Relaxed structures: AgGaP2SeS5

In AgGaP2SeS5, every Ga atom was replaced by Al or In. Each began in the structure of AgGaP2SeS5, and the atoms and the lattice relaxed within its symmetry.

AgAlP2SeS5 (P1), relaxed in rev-vdW-DF2 (VASP):
10
Lattice="3.0127 -5.3053 0.0034 3.0228 5.3112 0.0139 -1.9588 0.0047 6.455" pbc="T T T"
P 3.01 -1.843 1.139
S 1.022 -2.007 1.621
S 1.158 1.829 1.595
Se 3.896 0.092 1.774
S 3.024 -2.013 4.837
S 0.279 0.061 4.839
S 2.897 1.95 4.834
P 1.05 -1.769 5.376
Ag 4.046 -0.018 6.347
Al 1.059 1.772 6.461

AgAlP2SeS5 (P1), relaxed in r2SCAN+D3(BJ) (VASP):
10
Lattice="3.0007 -5.282 0.0025 3.0107 5.2879 0.013 -1.9529 0.0047 6.4581" pbc="T T T"
Al 3.004 1.76 0.012
P 2.995 -1.832 1.123
S 1.032 -1.996 1.604
S 1.144 1.84 1.582
Se 3.868 0.074 1.75
S 2.994 -2.009 4.857
S 0.289 0.048 4.858
S 2.887 1.954 4.856
P 1.045 -1.763 5.388
Ag 4.037 -0.018 6.343

AgInP2SeS5 (P1), relaxed in rev-vdW-DF2 (VASP):
10
Lattice="3.0837 -5.4268 -0.0035 3.1249 5.4504 0.0175 -2.0186 0.0058 6.5557" pbc="T T T"
In 3.114 1.79 0.107
P 3.069 -1.874 1.162
S 1.097 -1.825 1.677
S 0.967 1.849 1.704
Se 4.143 -0.054 1.847
S 3.048 -1.968 4.896
S 0.253 -0.037 4.868
S 3.103 2.022 4.857
P 1.081 -1.817 5.453
Ag 4.17 0.017 6.281

AgInP2SeS5 (P1), relaxed in r2SCAN+D3(BJ) (VASP):
10
Lattice="3.0736 -5.4042 -0.0042 3.1117 5.426 0.0155 -2.014 0.0055 6.5598" pbc="T T T"
In 3.1 1.783 0.072
P 3.06 -1.864 1.141
S 1.11 -1.854 1.658
S 0.989 1.873 1.68
Se 4.084 -0.051 1.818
S 3.02 -1.948 4.911
S 0.244 -0.054 4.885
S 3.104 2.014 4.88
P 1.074 -1.809 5.462
Ag 4.158 0.011 6.35
